Relaxed structures from a DFT study of a free-standing 0.61 nm diameter [110] nanowire of Co (Fm-3m); 7 atoms per repeat

They can include metastable forms, forms that only their symmetry keeps from distorting, and reference structures, such as a clean host or a free molecule. Many lattices were held, and may come from another functional.

A wire (7 Co atoms, net moment 12.7 μB), relaxed in PBEsol:
7
Lattice="2.4482 0 0 0 15.9 0 0 -7.95 13.7698" pbc="T F F"
Co 1.224 3.296 4.951
Co 0 5.319 4.982
Co 1.224 1.926 6.891
Co 0 3.975 6.885
Co 1.224 6.024 6.878
Co 0 2.631 8.787
Co 1.224 4.654 8.819
